Relaxed crystal structures

IrCu2Ag (P-6m2), relaxed in r2SCAN:
{"group": "P-6m2", "cell": {"a": 2.7, "c": 8.733}, "sites": [["Ir", "1a", 0, 0, 0], ["Cu", "2h", "1/3", "2/3", 0.2424], ["Ag", "1b", 0, 0, 0.5]]}

IrCu2Ag (P4/mmm), relaxed in r2SCAN:
{"group": "P4/mmm", "cell": {"a": 2.724, "c": 7.369}, "sites": [["Ir", "1a", 0, 0, 0], ["Cu", "2h", 0.5, 0.5, 0.2383], ["Ag", "1b", 0, 0, 0.5]]}

IrCu2Ag (P4/nmm), relaxed in r2SCAN:
{"group": "P4/nmm", "origin": 2, "cell": {"a": 2.739, "c": 144.529}, "sites": [["Ir", "2c", 0.25, 0.25, 0.0066], ["Ir", "2c", 0.75, 0.75, 0.0198], ["Ir", "2c", 0.25, 0.25, 0.033], ["Ir", "2c", 0.75, 0.75, 0.0463], ["Ir", "2c", 0.25, 0.25, 0.0595], ["Ir", "2c", 0.75, 0.75, 0.0727], ["Ir", "2c", 0.25, 0.25, 0.0859], ["Ir", "2c", 0.75, 0.75, 0.0991], ["Ir", "2c", 0.25, 0.25, 0.1124], ["Ir", "2c", 0.75, 0.75, 0.1252], ["Cu", "2c", 0.25, 0.25, 0.1375], ["Cu", "2c", 0.75, 0.75, 0.1482], ["Cu", "2c", 0.25, 0.25, 0.1589], ["Cu", "2c", 0.75, 0.75, 0.1696], ["Cu", "2c", 0.25, 0.25, 0.1803], ["Cu", "2c", 0.75, 0.75, 0.191], ["Cu", "2c", 0.25, 0.25, 0.2017], ["Cu", "2c", 0.75, 0.75, 0.2124], ["Cu", "2c", 0.25, 0.25, 0.2231], ["Cu", "2c", 0.75, 0.75, 0.2338], ["Cu", "2c", 0.25, 0.25, 0.2445], ["Cu", "2c", 0.75, 0.75, 0.2552], ["Cu", "2c", 0.25, 0.25, 0.2659], ["Cu", "2c", 0.75, 0.75, 0.2766], ["Cu", "2c", 0.25, 0.25, 0.2873], ["Cu", "2c", 0.75, 0.75, 0.298], ["Cu", "2c", 0.25, 0.25, 0.3087], ["Cu", "2c", 0.75, 0.75, 0.3195], ["Cu", "2c", 0.25, 0.25, 0.3302], ["Cu", "2c", 0.75, 0.75, 0.3409], ["Ag", "2c", 0.25, 0.25, 0.3541], ["Ag", "2c", 0.75, 0.75, 0.3695], ["Ag", "2c", 0.25, 0.25, 0.3848], ["Ag", "2c", 0.75, 0.75, 0.4002], ["Ag", "2c", 0.25, 0.25, 0.4155], ["Ag", "2c", 0.75, 0.75, 0.4309], ["Ag", "2c", 0.25, 0.25, 0.4463], ["Ag", "2c", 0.75, 0.75, 0.4616], ["Ag", "2c", 0.25, 0.25, 0.477], ["Ag", "2c", 0.75, 0.75, 0.4923]]}

IrCu2Ag (P-3), relaxed in r2SCAN:
{"group": "P-3", "cell": {"a": 5.278, "c": 28.145}, "sites": [["Ir", "1a", 0, 0, 0], ["Ir", "3e", 0.5, 0, 0], ["Ir", "2d", "1/3", "2/3", 0.0796], ["Ir", "6g", 0.8334, 0.6668, 0.0794], ["Cu", "2d", "2/3", "1/3", 0.1555], ["Cu", "6g", 0.1662, 0.3323, 0.1561], ["Cu", "2c", 0, 0, 0.2278], ["Cu", "6g", 0.5022, 0.0049, 0.2264], ["Cu", "2d", "1/3", "2/3", 0.2937], ["Cu", "6g", 0.8339, 0.6664, 0.2989], ["Ag", "2c", 0, 0, 0.3779], ["Ag", "2d", "1/3", "2/3", 0.3823], ["Ag", "2d", "2/3", "1/3", 0.3776], ["Ag", "6g", 0.3346, 0.0074, 0.4598]]}

IrCu2Ag (P4mm), relaxed in r2SCAN:
{"group": "P4mm", "cell": {"a": 2.74, "c": 144.384}, "sites": [["Ir", "1a", 0, 0, 0.0003], ["Ir", "1b", 0.5, 0.5, 0.0129], ["Ir", "1a", 0, 0, 0.0263], ["Ir", "1b", 0.5, 0.5, 0.0395], ["Ir", "1a", 0, 0, 0.0528], ["Ir", "1b", 0.5, 0.5, 0.066], ["Ir", "1a", 0, 0, 0.0792], ["Ir", "1b", 0.5, 0.5, 0.0924], ["Ir", "1a", 0, 0, 0.1056], ["Ir", "1b", 0.5, 0.5, 0.1189], ["Ir", "1a", 0, 0, 0.1321], ["Ir", "1b", 0.5, 0.5, 0.1453], ["Ir", "1a", 0, 0, 0.1585], ["Ir", "1b", 0.5, 0.5, 0.1718], ["Ir", "1a", 0, 0, 0.185], ["Ir", "1b", 0.5, 0.5, 0.1982], ["Ir", "1a", 0, 0, 0.2114], ["Ir", "1b", 0.5, 0.5, 0.2247], ["Ir", "1a", 0, 0, 0.238], ["Ir", "1b", 0.5, 0.5, 0.2508], ["Cu", "1a", 0, 0, 0.2631], ["Cu", "1b", 0.5, 0.5, 0.2738], ["Cu", "1a", 0, 0, 0.2845], ["Cu", "1b", 0.5, 0.5, 0.2952], ["Cu", "1a", 0, 0, 0.3059], ["Cu", "1b", 0.5, 0.5, 0.3166], ["Cu", "1a", 0, 0, 0.3273], ["Cu", "1b", 0.5, 0.5, 0.338], ["Cu", "1a", 0, 0, 0.3487], ["Cu", "1b", 0.5, 0.5, 0.3594], ["Cu", "1a", 0, 0, 0.3701], ["Cu", "1b", 0.5, 0.5, 0.3808], ["Cu", "1a", 0, 0, 0.3915], ["Cu", "1b", 0.5, 0.5, 0.4022], ["Cu", "1a", 0, 0, 0.4129], ["Cu", "1b", 0.5, 0.5, 0.4236], ["Cu", "1a", 0, 0, 0.4343], ["Cu", "1b", 0.5, 0.5, 0.445], ["Cu", "1a", 0, 0, 0.4557], ["Cu", "1b", 0.5, 0.5, 0.4664], ["Cu", "1a", 0, 0, 0.4771], ["Cu", "1b", 0.5, 0.5, 0.4878], ["Cu", "1a", 0, 0, 0.4985], ["Cu", "1b", 0.5, 0.5, 0.5092], ["Cu", "1a", 0, 0, 0.5199], ["Cu", "1b", 0.5, 0.5, 0.5306], ["Cu", "1a", 0, 0, 0.5413], ["Cu", "1b", 0.5, 0.5, 0.552], ["Cu", "1a", 0, 0, 0.5627], ["Cu", "1b", 0.5, 0.5, 0.5734], ["Cu", "1a", 0, 0, 0.5841], ["Cu", "1b", 0.5, 0.5, 0.5948], ["Cu", "1a", 0, 0, 0.6055], ["Cu", "1b", 0.5, 0.5, 0.6162], ["Cu", "1a", 0, 0, 0.6269], ["Cu", "1b", 0.5, 0.5, 0.6376], ["Cu", "1a", 0, 0, 0.6483], ["Cu", "1b", 0.5, 0.5, 0.659], ["Cu", "1a", 0, 0, 0.6697], ["Cu", "1b", 0.5, 0.5, 0.6805], ["Ag", "1a", 0, 0, 0.6936], ["Ag", "1b", 0.5, 0.5, 0.709], ["Ag", "1a", 0, 0, 0.7243], ["Ag", "1b", 0.5, 0.5, 0.7397], ["Ag", "1a", 0, 0, 0.7551], ["Ag", "1b", 0.5, 0.5, 0.7704], ["Ag", "1a", 0, 0, 0.7858], ["Ag", "1b", 0.5, 0.5, 0.8011], ["Ag", "1a", 0, 0, 0.8165], ["Ag", "1b", 0.5, 0.5, 0.8318], ["Ag", "1a", 0, 0, 0.8472], ["Ag", "1b", 0.5, 0.5, 0.8626], ["Ag", "1a", 0, 0, 0.8779], ["Ag", "1b", 0.5, 0.5, 0.8933], ["Ag", "1a", 0, 0, 0.9087], ["Ag", "1b", 0.5, 0.5, 0.924], ["Ag", "1a", 0, 0, 0.9394], ["Ag", "1b", 0.5, 0.5, 0.9547], ["Ag", "1a", 0, 0, 0.9701], ["Ag", "1b", 0.5, 0.5, 0.9854]]}

IrCu2Ag (P-3m1), no spin, relaxed in r2SCAN:
{"group": "P-3m1", "cell": {"a": 2.711, "c": 172.977}, "sites": [["Ir", "2d", "1/3", "2/3", 0.0064], ["Ir", "2c", 0, 0, 0.0193], ["Ir", "2d", "2/3", "1/3", 0.0321], ["Ir", "2d", "1/3", "2/3", 0.0449], ["Ir", "2c", 0, 0, 0.0578], ["Ir", "2d", "2/3", "1/3", 0.0706], ["Ir", "2d", "1/3", "2/3", 0.0835], ["Ir", "2c", 0, 0, 0.0963], ["Ir", "2d", "2/3", "1/3", 0.1091], ["Ir", "2d", "1/3", "2/3", 0.1219], ["Cu", "2c", 0, 0, 0.1341], ["Cu", "2d", "2/3", "1/3", 0.1454], ["Cu", "2d", "1/3", "2/3", 0.1567], ["Cu", "2c", 0, 0, 0.168], ["Cu", "2d", "2/3", "1/3", 0.1793], ["Cu", "2d", "1/3", "2/3", 0.1906], ["Cu", "2c", 0, 0, 0.2019], ["Cu", "2d", "2/3", "1/3", 0.2132], ["Cu", "2d", "1/3", "2/3", 0.2245], ["Cu", "2c", 0, 0, 0.2358], ["Cu", "2d", "2/3", "1/3", 0.2472], ["Cu", "2d", "1/3", "2/3", 0.2585], ["Cu", "2c", 0, 0, 0.2698], ["Cu", "2d", "2/3", "1/3", 0.2811], ["Cu", "2d", "1/3", "2/3", 0.2924], ["Cu", "2c", 0, 0, 0.3037], ["Cu", "2d", "2/3", "1/3", 0.315], ["Cu", "2d", "1/3", "2/3", 0.3263], ["Cu", "2c", 0, 0, 0.3376], ["Cu", "2d", "2/3", "1/3", 0.3489], ["Ag", "2d", "1/3", "2/3", 0.3618], ["Ag", "2c", 0, 0, 0.3764], ["Ag", "2d", "2/3", "1/3", 0.3909], ["Ag", "2d", "1/3", "2/3", 0.4055], ["Ag", "2c", 0, 0, 0.42], ["Ag", "2d", "2/3", "1/3", 0.4345], ["Ag", "2d", "1/3", "2/3", 0.4491], ["Ag", "2c", 0, 0, 0.4636], ["Ag", "2d", "2/3", "1/3", 0.4781], ["Ag", "2d", "1/3", "2/3", 0.4927]]}

IrCu2Ag (Fm-3m), relaxed in r2SCAN:
{"group": "Fm-3m", "cell": {"a": 6.004}, "sites": [["Ir", "4a", 0, 0, 0], ["Ag", "4b", 0.5, 0.5, 0.5], ["Cu", "8c", 0.25, 0.25, 0.25]]}

IrCu2Ag (P4/nmm), relaxed in r2SCAN:
{"group": "P4/nmm", "origin": 2, "cell": {"a": 2.738, "c": 86.833}, "sites": [["Ir", "2c", 0.25, 0.25, 0.011], ["Ir", "2c", 0.25, 0.25, 0.055], ["Ir", "2c", 0.25, 0.25, 0.0992], ["Ir", "2c", 0.25, 0.25, 0.8795], ["Ir", "2c", 0.25, 0.25, 0.923], ["Ir", "2c", 0.25, 0.25, 0.967], ["Cu", "2c", 0.25, 0.25, 0.1409], ["Cu", "2c", 0.25, 0.25, 0.1766], ["Cu", "2c", 0.25, 0.25, 0.2123], ["Cu", "2c", 0.25, 0.25, 0.248], ["Cu", "2c", 0.25, 0.25, 0.2837], ["Cu", "2c", 0.25, 0.25, 0.3194], ["Cu", "2c", 0.25, 0.25, 0.6627], ["Cu", "2c", 0.25, 0.25, 0.6984], ["Cu", "2c", 0.25, 0.25, 0.7342], ["Cu", "2c", 0.25, 0.25, 0.7699], ["Cu", "2c", 0.25, 0.25, 0.8055], ["Cu", "2c", 0.25, 0.25, 0.8412], ["Ag", "2c", 0.25, 0.25, 0.3593], ["Ag", "2c", 0.25, 0.25, 0.4105], ["Ag", "2c", 0.25, 0.25, 0.4616], ["Ag", "2c", 0.25, 0.25, 0.5128], ["Ag", "2c", 0.25, 0.25, 0.5639], ["Ag", "2c", 0.25, 0.25, 0.6151]]}
